Relaxed structures from a DFT study of these cases:
- cleavage on the (-111) plane of Ga2O3 (C2/m); β-gallia-type structure, axes b < c < a, β = 104°
- the (-111) surface of Ga2O3 (C2/m); β-gallia-type structure, axes b < c < a, β = 104°, cut between atomic planes 0.30 Å apart, with O outermost on both sides

They can include metastable forms, forms that only their symmetry keeps from distorting, and reference structures, such as a clean host or a free molecule. Many lattices were held, and may come from another functional. Learned potentials proposed many of the starting structures, and made any amorphous part.

A slab (24 Ga and 36 O atoms), relaxed in r2SCAN with the first 14 atoms held:
60
Lattice="6.3227 0 0 2.079 6.2287 0 0 0 28" pbc="T T F"
O 6.959 4.39 12.013
O 4.389 3.247 12.509
O 1.692 1.747 12.805
O 5.445 0.604 13.301
Ga 1.235 3.406 13.45
Ga 0.979 0.11 13.58
O 4.896 5.52 13.702
O 2.531 4.459 14.293
Ga 4.369 3.64 14.416
Ga 4.113 0.344 14.546
O 6.226 3.147 14.694
O 3.656 2.003 15.19
O 0.959 0.504 15.486
O 6.791 5.588 15.982
O 2.612 1.469 6.378
O 6.057 0.246 6.47
Ga 4.383 0.988 6.673
Ga 3.7 6.194 7.147
O 5.771 5.549 7.33
O 3.07 4.398 7.372
Ga 7.583 4.875 7.493
O 7.069 3.089 7.84
Ga 2.577 2.595 8.192
O 4.389 1.926 8.311
O 1.982 0.73 8.894
Ga 5.758 2.875 9.122
O 7.57 5.586 9.282
Ga 5.739 6.068 9.262
O 5.094 4.407 9.902
O 2.42 2.999 10.113
O 6.185 1.818 10.582
Ga 1.975 4.682 10.716
Ga 1.697 1.369 10.893
O 3.532 0.55 11.077
O 3.259 5.711 11.601
Ga 5.096 4.862 11.78
Ga 4.874 1.604 11.856
Ga 6.797 2.146 16.139
Ga 2.331 5.117 16.215
O 4.169 4.268 16.394
O 1.817 3.2 16.919
Ga 3.652 2.382 17.102
Ga 5.453 5.297 17.279
O 5.486 1.933 17.413
O 2.929 0.751 17.882
O 2.333 5.572 18.093
Ga 1.688 3.911 18.733
O 6.179 4.393 18.713
Ga 5.913 0.875 18.873
O 3.366 3.021 19.101
O 0.96 1.824 19.684
Ga 2.771 1.156 19.803
O 4.602 0.661 20.155
Ga 6.167 5.104 20.502
O 4.357 5.581 20.623
O 1.656 4.43 20.665
Ga 3.728 3.785 20.848
Ga 0.965 2.763 21.322
O 5.613 3.504 21.525
O 2.736 2.281 21.617

A slab (24 Ga and 36 O atoms), relaxed in r2SCAN with the first 18 atoms held:
60
Lattice="6.3227 0 0 2.079 6.2287 0 0 0 28.3" pbc="T T F"
O 5.445 0.604 12.107
Ga 1.235 3.406 12.256
Ga 0.979 0.11 12.386
O 4.896 5.52 12.509
O 2.531 4.459 13.099
Ga 4.369 3.64 13.222
Ga 4.113 0.344 13.352
O 6.226 3.147 13.501
O 3.656 2.003 13.997
O 0.959 0.504 14.293
O 6.791 5.588 14.788
Ga 6.825 2.162 14.937
Ga 2.325 5.095 15.067
O 4.163 4.276 15.19
O 1.798 3.215 15.78
Ga 3.636 2.396 15.903
Ga 5.459 5.329 16.033
O 5.492 1.903 16.182
O 3.265 4.153 6.225
O 7.037 2.637 6.586
Ga 2.944 5.657 7.033
Ga 2.481 2.68 7.077
O 4.193 1.735 7.218
O 2.005 0.591 7.777
Ga 5.678 2.791 7.754
Ga 3.863 0.045 8.055
O 7.728 5.591 8.051
O 5.288 4.477 8.555
O 2.415 2.984 8.996
O 6.155 1.826 9.36
Ga 1.926 4.639 9.586
Ga 1.66 1.355 9.708
O 3.551 0.53 9.907
O 3.261 5.682 10.386
Ga 5.093 4.853 10.504
Ga 4.886 1.613 10.663
O 6.943 4.401 10.838
O 4.389 3.25 11.313
O 1.661 1.744 11.606
O 2.952 0.763 16.683
O 2.307 5.487 16.976
O 6.077 4.335 17.451
Ga 6.049 0.892 17.628
Ga 1.608 3.888 17.788
O 3.433 3.052 17.905
O 1.064 1.973 18.38
Ga 2.947 1.145 18.58
Ga 4.774 4.091 18.703
O 4.777 0.679 18.929
O 4.275 5.745 19.294
O 7.725 4.257 19.734
Ga 7.073 2.456 20.228
O 5.288 3.14 20.237
O 2.606 1.911 20.516
Ga 7.334 5.944 20.537
O 0.416 0.771 21.07
Ga 3.744 3.086 21.244
Ga 4.208 6.057 21.215
O 5.974 6.088 21.705
O 3.419 4.584 22.061
